Relaxed surfaces of CaCoO3 (Pnma)

Miller indices refer to the conventional cell with roughly a = 5.2 Å, b = 7.4 Å, c = 5.2 Å. A slab's termination, or an adsorbate's site, needn't be the most stable one. Unless it was free, the lattice is the bulk crystal's, which may come from another functional.

A (100) slab (16 Ca, 16 Co and 48 O atoms), relaxed in r2SCAN:
80
Lattice="8.9861 0 0 3.005 8.4688 0 0 0 25.0987" pbc="T T F"
O 8.058 1.09 7.569
O 2.281 3.356 7.569
O 5.066 5.325 7.569
O 8.276 7.592 7.569
O 4.741 2.831 8.259
O 10.735 7.064 8.259
O 1.439 1.143 8.55
Ca 9.072 3.059 8.544
Ca 6.078 7.298 8.54
Co 8.872 0.013 8.572
Co 3.023 2.229 8.572
Co 5.881 4.25 8.573
O 7.429 5.385 8.554
Co 9.017 6.464 8.573
Ca 6.024 1.015 8.802
Ca 3.032 5.249 8.802
O 3.73 0.792 9.574
O 7.001 3.102 9.573
O 9.724 5.025 9.573
O 4.009 7.335 9.574
O 8.091 0.742 10.22
O 2.598 3.209 10.22
O 5.099 4.976 10.22
O 8.595 7.445 10.22
Ca 1.537 1.005 10.884
Ca 7.532 5.241 10.885
O 5.732 1.427 11.121
O 2.741 5.661 11.121
Co 4.514 0.054 11.231
Co 7.434 2.116 11.231
O 9.19 2.892 11.169
Co 1.523 4.288 11.231
Co 4.443 6.35 11.231
O 6.199 7.128 11.169
Ca 4.446 3.247 11.58
Ca 10.442 7.482 11.58
O 3.343 1.127 12.275
O 6.814 3.578 12.275
O 9.338 5.361 12.275
O 3.822 7.813 12.275
O 7.838 1.131 12.82
O 2.316 3.577 12.82
O 4.848 5.365 12.82
O 8.311 7.811 12.82
Ca 8.942 3.244 13.495
Ca 5.951 7.478 13.495
Co 0.024 0.055 13.855
Co 2.938 2.113 13.855
O 4.699 2.889 13.938
Co 6.019 4.29 13.855
Co 8.933 6.348 13.855
O 10.695 7.124 13.938
O 1.236 1.431 13.965
O 7.231 5.665 13.965
Ca 6.032 1.001 14.199
Ca 3.042 5.236 14.199
O 3.579 0.745 14.876
O 7.094 3.228 14.876
O 9.574 4.98 14.876
O 4.104 7.463 14.876
O 8.211 0.8 15.522
O 2.503 3.115 15.522
O 5.221 5.034 15.522
O 8.498 7.349 15.522
Ca 1.516 1.034 16.283
Ca 7.512 5.269 16.284
Co 4.364 0.028 16.492
Co 7.507 2.248 16.492
Ca 4.569 3.073 16.549
Co 10.36 4.262 16.492
Co 4.517 6.482 16.492
Ca 10.565 7.307 16.549
O 5.935 1.139 16.571
O 2.945 5.373 16.571
O 9.223 2.846 16.794
O 6.232 7.081 16.794
O 3.555 1.093 17.507
O 6.775 3.366 17.508
O 9.551 5.327 17.508
O 3.784 7.601 17.507

A (120) slab (32 Ca, 32 Co and 96 O atoms), relaxed in r2SCAN:
160
Lattice="10.368 0 0 5.184 12.8581 0 0 0 26.8872" pbc="T T F"
O 3.217 7.282 7.276
O 8.401 7.282 7.276
O 1.724 1.075 7.537
O 6.908 1.075 7.537
Ca 2.64 5.221 8.165
Ca 7.824 5.221 8.165
Co 7.818 8.513 8.233
Co 13.002 8.513 8.233
O 4.895 11.64 8.222
O 10.079 11.64 8.222
O 5.469 5.398 8.336
O 10.653 5.398 8.336
Ca 7.714 11.86 8.329
Ca 12.898 11.86 8.329
Co 2.739 2.1 8.379
Co 7.923 2.1 8.379
O 4.107 3.184 8.375
O 9.291 3.184 8.375
O 6.676 9.782 8.419
O 11.86 9.782 8.419
O 4.008 9.248 9.095
O 9.192 9.249 9.095
O 1.624 3.276 9.181
O 6.808 3.276 9.181
O 3.274 0.849 9.548
O 8.458 0.849 9.548
Co 5.217 4.323 9.639
Co 10.401 4.323 9.639
Ca 5.076 7.31 9.646
Ca 10.26 7.31 9.646
Co 5.181 10.673 9.562
Co 10.365 10.673 9.562
Ca 5.455 1.294 9.676
Ca 10.639 1.294 9.676
O 7.326 7.477 9.74
O 12.51 7.476 9.739
O 3.588 5.378 10.166
O 8.772 5.378 10.166
O 6.392 12.149 10.229
O 11.576 12.148 10.229
O 8.852 11.426 10.581
O 14.035 11.426 10.581
O 6.231 5.4 10.88
O 11.415 5.4 10.88
O 4.855 3.156 11.006
O 10.039 3.156 11.006
Ca 7.84 9.43 11.142
Ca 13.024 9.43 11.141
O 5.569 9.673 11.079
O 10.753 9.673 11.079
Co 7.863 12.839 11.153
Co 13.047 12.839 11.153
Co 7.714 6.438 11.251
Co 12.898 6.438 11.251
Ca 2.567 3.484 11.369
Ca 7.751 3.484 11.369
O 4.099 7.527 11.644
O 9.283 7.527 11.644
O 1.581 1.447 11.706
O 6.765 1.447 11.706
O 4.169 0.756 12.015
O 9.353 0.756 12.015
O 6.706 7.573 12.361
O 11.89 7.573 12.361
Ca 5.162 11.584 12.469
Ca 10.346 11.584 12.469
Co 5.211 2.158 12.634
Co 10.395 2.158 12.634
O 2.993 5.327 12.713
O 8.177 5.327 12.713
Co 5.201 8.587 12.707
Co 10.385 8.587 12.707
O 7.378 11.844 12.69
O 12.562 11.844 12.69
Ca 5.225 5.589 12.908
Ca 10.409 5.589 12.908
O 8.874 9.65 13.152
O 14.058 9.65 13.152
O 6.256 3.591 13.334
O 11.44 3.591 13.334
O 3.672 2.916 13.515
O 8.856 2.916 13.515
O 6.262 9.688 13.782
O 11.446 9.688 13.782
Ca 2.652 0.925 13.96
Ca 7.836 0.925 13.96
O 5.616 1.192 14.147
O 10.8 1.192 14.148
Co 2.604 4.354 14.238
Co 7.788 4.354 14.238
O 4.778 7.475 14.183
O 9.962 7.475 14.183
Co 7.778 10.793 14.163
Co 12.962 10.793 14.163
Ca 7.727 7.806 14.441
Ca 12.911 7.806 14.441
O 9.308 11.82 14.504
O 14.492 11.82 14.504
O 6.753 5.781 14.875
O 11.937 5.781 14.875
O 4.13 5.044 15.138
O 9.314 5.044 15.138
O 6.673 11.863 15.217
O 11.857 11.863 15.217
Ca 5.118 3.028 15.521
Ca 10.302 3.028 15.521
Co 5.137 0.09 15.568
Co 10.321 0.09 15.568
Co 5.218 6.513 15.722
Co 10.402 6.513 15.722
O 2.222 3.346 15.838
O 7.406 3.346 15.837
O 8.083 9.776 15.8
O 13.267 9.776 15.8
Ca 5.186 9.921 15.763
Ca 10.37 9.921 15.763
O 3.683 1.094 15.98
O 8.867 1.094 15.98
O 6.213 7.998 16.405
O 11.397 7.998 16.405
O 3.76 7.229 16.571
O 8.944 7.229 16.571
O 0.99 1.189 16.73
O 6.174 1.189 16.73
O 4.814 11.943 17.134
O 9.998 11.943 17.134
Co 2.544 2.181 17.236
Co 7.728 2.181 17.236
Ca 2.741 5.254 17.165
Ca 7.925 5.254 17.165
Ca 7.72 12.038 17.153
Ca 12.904 12.038 17.153
O 5.7 5.585 17.28
O 10.884 5.585 17.28
Co 7.731 8.69 17.377
Co 12.915 8.69 17.377
O 4.085 3.183 17.684
O 9.269 3.183 17.684
O 6.688 10.199 18.107
O 11.872 10.199 18.107
O 4.086 9.503 18.182
O 9.27 9.503 18.182
O 2.77 1.068 18.53
O 7.954 1.068 18.53
Co 5.174 4.357 18.539
Co 10.358 4.357 18.539
Ca 5.083 7.476 18.52
Ca 10.267 7.476 18.52
O 1.369 3.346 18.553
O 6.553 3.347 18.553
Co 5.151 10.878 18.618
Co 10.335 10.878 18.618
Ca 5.122 1.201 18.713
Ca 10.306 1.201 18.713
O 7.466 7.647 18.666
O 12.65 7.647 18.666
O 4.157 5.428 19.314
O 9.341 5.428 19.314
O 5.159 12.061 19.835
O 10.343 12.061 19.835

A (121) slab (40 Ca, 40 Co and 120 O atoms), relaxed in r2SCAN:
200
Lattice="10.4218 0 0 -0.1899 14.7957 0 0 0 27.7442" pbc="T T F"
O 2.753 1.69 7.613
O 7.879 2.088 7.615
O 5.049 5.381 7.565
O 10.222 5.377 7.597
O 2.658 9.087 7.613
O 7.784 9.486 7.615
O 4.954 12.779 7.565
O 10.127 12.775 7.597
O 6.508 0.031 8.139
O 6.413 7.428 8.139
Ca 3.982 7.315 8.476
Ca 3.887 14.713 8.476
O 0.91 0.062 8.557
Ca 3.948 3.605 8.581
O 1.649 3.729 8.61
O 0.815 7.46 8.557
Ca 3.853 11.002 8.581
O 1.554 11.127 8.61
Ca 9.053 0.18 8.671
Co 1.424 1.794 8.655
Co 6.614 1.847 8.694
Co 1.09 5.49 8.651
Co 6.326 5.619 8.653
Ca 8.958 7.578 8.671
Co 1.329 9.192 8.655
Co 6.519 9.245 8.694
Co 0.995 12.888 8.651
Co 6.231 13.016 8.653
Ca 8.917 3.825 8.821
Ca 8.822 11.223 8.821
O 6.429 3.724 9.035
O 6.334 11.122 9.035
O 5.019 1.644 9.611
O 10.231 2.148 9.621
O 7.902 5.78 9.585
O 2.64 5.872 9.617
O 4.924 9.041 9.611
O 10.136 9.545 9.621
O 7.807 13.178 9.585
O 2.545 13.269 9.617
O 7.733 1.425 10.167
O 0.037 5.249 10.241
O 5.202 5.971 10.181
O 7.638 8.823 10.167
O -0.058 12.647 10.241
O 5.107 13.368 10.181
O 2.418 1.659 10.27
O 2.323 9.057 10.27
O 3.846 3.774 10.829
O 3.751 11.171 10.829
Ca 1.382 3.589 11.103
Ca 1.297 7.214 11.142
Ca 1.287 10.987 11.103
Ca 1.202 14.612 11.142
O 9.547 0.005 11.242
O 9.452 7.403 11.242
Co 3.866 1.893 11.287
Co 9.076 1.879 11.261
O 8.607 3.694 11.255
Ca 6.324 3.985 11.333
Co 3.787 5.588 11.255
Co 9.029 5.567 11.284
Co 3.771 9.291 11.287
Co 8.981 9.276 11.261
O 8.512 11.092 11.255
Ca 6.229 11.383 11.333
Co 3.692 12.986 11.255
Co 8.934 12.965 11.284
Ca 6.312 0.181 11.433
Ca 6.217 7.579 11.433
O 3.85 0.048 11.711
O 3.755 7.445 11.711
O 5.414 2.142 12.29
O 2.252 5.318 12.309
O 7.475 5.91 12.307
O 5.319 9.539 12.29
O 2.157 12.716 12.309
O 7.38 13.308 12.307
O 0.129 2.169 12.369
O 0.034 9.567 12.369
O 4.929 5.269 12.722
O 4.834 12.666 12.722
O 7.975 1.588 12.802
O 2.762 2.245 12.779
O 10.038 5.34 12.848
O 7.88 8.985 12.802
O 2.667 9.643 12.779
O 9.943 12.738 12.848
O 1.291 0.03 13.423
O 1.196 7.428 13.423
Ca 9.158 7.323 13.69
Ca 9.063 14.721 13.69
Co 1.246 1.89 13.84
Ca 9.135 3.492 13.797
Co 6.383 5.644 13.83
Co 1.151 9.288 13.84
Ca 9.04 10.89 13.797
Co 6.288 13.042 13.83
O 6.026 0.098 13.884
Co 6.443 1.923 13.861
O 6.844 3.769 13.885
Co 1.193 5.605 13.868
O 5.931 7.496 13.884
Co 6.348 9.321 13.861
O 6.749 11.167 13.885
Co 1.098 13.003 13.868
Ca 3.76 0.288 13.973
Ca 3.657 3.921 14.018
Ca 3.665 7.685 13.973
Ca 3.562 11.318 14.018
O 1.187 3.778 14.313
O 1.092 11.175 14.313
O 10.223 1.603 14.932
O 4.924 2.271 14.944
O 2.751 5.854 14.917
O 7.787 5.954 14.925
O 10.128 9 14.932
O 4.829 9.668 14.944
O 2.656 13.252 14.917
O 7.693 13.352 14.925
O 2.368 1.622 15.337
O 2.273 9.02 15.337
O 7.568 1.737 15.411
O 5.284 5.342 15.407
O 0.148 5.908 15.421
O 7.473 9.135 15.411
O 5.189 12.74 15.407
O 0.053 13.306 15.421
O 9.083 3.863 16.179
O 8.988 11.261 16.179
Ca 6.536 3.687 16.298
Ca 6.441 11.085 16.298
Co 8.984 5.617 16.389
Ca 6.448 7.268 16.409
Co 8.889 13.015 16.389
Ca 6.353 14.666 16.409
O 4.261 0.105 16.507
Co 9.034 1.881 16.484
Co 3.833 1.968 16.473
O 3.366 3.8 16.539
Co 3.788 5.632 16.474
O 4.166 7.502 16.507
Co 8.939 9.279 16.484
Co 3.738 9.366 16.473
O 3.271 11.198 16.539
Co 3.693 13.03 16.474
Ca 1.16 0.221 16.61
Ca 1.1 3.992 16.602
Ca 1.065 7.619 16.61
Ca 1.005 11.389 16.602
O 8.978 7.342 16.916
O 8.883 14.74 16.916
O 0.058 2.116 17.528
O 5.238 2.284 17.543
O 2.315 5.947 17.545
O -0.036 9.514 17.528
O 5.144 9.682 17.543
O 2.22 13.345 17.545
O 7.575 5.269 17.581
O 7.48 12.667 17.581
O 2.685 1.671 18.087
O 4.898 5.41 18.101
O 2.59 9.069 18.087
O 4.803 12.807 18.101
O 7.887 2.09 18.293
O 7.792 9.488 18.293
O 10.257 5.416 18.481
O 10.162 12.814 18.481
O 6.42 0.055 18.739
O 6.325 7.453 18.739
Ca 3.883 7.376 18.927
Ca 3.788 14.774 18.927
Co 6.279 1.929 19.084
Co 1.12 1.963 19.147
Ca 3.915 3.618 19.095
Co 6.463 5.593 19.077
Co 6.184 9.327 19.084
Co 1.026 9.361 19.146
Ca 3.82 11.016 19.095
Co 6.368 12.99 19.077
Ca 9.024 0.132 19.194
O 1.606 3.674 19.213
Co 1.424 5.62 19.201
Ca 8.929 7.53 19.194
O 1.511 11.072 19.213
Co 1.329 13.018 19.201
Ca 8.769 3.893 19.305
Ca 8.674 11.291 19.305
O 1.036 0.162 19.357
O 0.941 7.56 19.357
O 6.339 3.782 19.621
O 6.244 11.18 19.621
O 4.969 1.726 20.136
O 10.15 2.145 20.126
O 4.874 9.123 20.136
O 10.055 9.543 20.126
O 2.773 5.713 20.187
O 7.714 5.822 20.204
O 2.678 13.111 20.187
O 7.619 13.22 20.204

A (110) slab (24 Ca, 24 Co and 72 O atoms), relaxed in r2SCAN:
120
Lattice="10.368 0 0 5.184 9.041 0 0 0 28.0106" pbc="T T F"
O 4.799 2.58 7.459
O 9.983 2.579 7.459
O 1.485 0.873 7.811
O 6.669 0.873 7.811
Ca 2.546 2.947 7.785
Ca 7.729 2.947 7.786
O 6.861 5.163 7.775
O 12.045 5.163 7.776
Co 5.31 1.491 8.655
Co 10.494 1.49 8.655
Co 7.882 5.852 8.902
Co 13.066 5.852 8.902
O 4.073 6.868 9.281
O 9.257 6.868 9.281
O 3.267 4.274 9.533
O 8.45 4.274 9.533
Ca 7.782 8.808 9.614
Ca 12.967 8.808 9.614
O 3.711 1.765 9.671
O 8.895 1.765 9.671
O 6.384 2.706 9.732
O 11.568 2.706 9.732
O 5.471 9.033 9.817
O 10.655 9.033 9.818
Ca 5.412 4.738 9.906
Ca 10.595 4.738 9.906
O 6.757 6.703 10.047
O 11.941 6.703 10.046
Co 2.679 2.994 10.814
Co 7.863 2.994 10.814
Co 5.177 7.581 10.805
Co 10.361 7.581 10.805
O 8.786 8.416 11.617
O 13.97 8.416 11.617
Ca 5.121 1.387 11.699
Ca 10.305 1.387 11.699
O 4.813 6.025 11.747
O 9.997 6.025 11.747
O 4.18 3.446 11.803
O 9.364 3.446 11.803
O 6.774 4.231 11.846
O 11.958 4.231 11.846
O 2.188 1.622 11.927
O 7.372 1.622 11.928
Ca 7.728 6.275 12.176
Ca 12.912 6.275 12.176
O 6.233 8.259 12.277
O 11.417 8.259 12.277
Co 5.205 4.598 12.939
Co 10.388 4.598 12.939
Co 2.55 0.101 12.971
Co 7.734 0.101 12.971
O 4.071 0.986 13.663
O 9.255 0.986 13.663
Ca 2.638 2.999 13.79
Ca 7.822 2.999 13.79
O 5.573 3.182 14.039
O 10.757 3.182 14.039
O 3.675 5.03 13.992
O 8.859 5.029 13.992
O 8.147 7.607 14.027
O 13.331 7.607 14.027
O 6.247 5.758 14.093
O 11.431 5.758 14.093
Ca 5.211 7.797 14.262
Ca 10.395 7.797 14.262
O 1.471 0.806 14.396
O 6.655 0.806 14.396
Co 5.124 1.646 15.073
Co 10.308 1.646 15.073
Co 7.761 6.196 15.15
Co 12.945 6.196 15.15
O 3.662 2.501 15.779
O 8.846 2.501 15.779
Ca 5.07 4.505 15.912
Ca 10.255 4.505 15.913
O 4.719 0.112 16.089
O 9.903 0.112 16.089
O 4.089 6.551 16.222
O 9.273 6.551 16.222
O 7.357 4.726 16.306
O 12.541 4.726 16.306
O 6.692 7.345 16.253
O 11.876 7.345 16.253
Ca 2.472 0.353 16.387
Ca 7.656 0.353 16.387
O 6.121 2.393 16.527
O 11.305 2.393 16.527
Co 2.493 3.201 17.256
Co 7.677 3.201 17.256
Co 5.165 7.775 17.262
Co 10.349 7.775 17.262
O 4.009 4.087 18.012
O 9.192 4.087 18.012
Ca 7.843 6.091 18.198
Ca 13.027 6.091 18.198
O 2.779 1.769 18.253
O 7.963 1.769 18.253
O 8.857 8.139 18.271
O 14.041 8.14 18.271
O 6.164 8.991 18.416
O 11.348 8.991 18.416
Ca 5.07 1.943 18.502
Ca 10.254 1.943 18.502
O 5.659 6.458 18.506
O 10.843 6.458 18.506
O 6.47 3.934 18.922
O 11.654 3.934 18.922
Co 5.095 4.905 19.234
Co 10.279 4.905 19.234
Co 2.602 0.207 19.454
Co 7.786 0.207 19.454
O 3.947 0.851 20.304
O 9.131 0.851 20.304
O 4.051 5.657 20.297
O 9.235 5.657 20.297
Ca 5.015 7.849 20.279
Ca 10.2 7.849 20.279
O 7.297 8.067 20.559
O 12.481 8.067 20.559
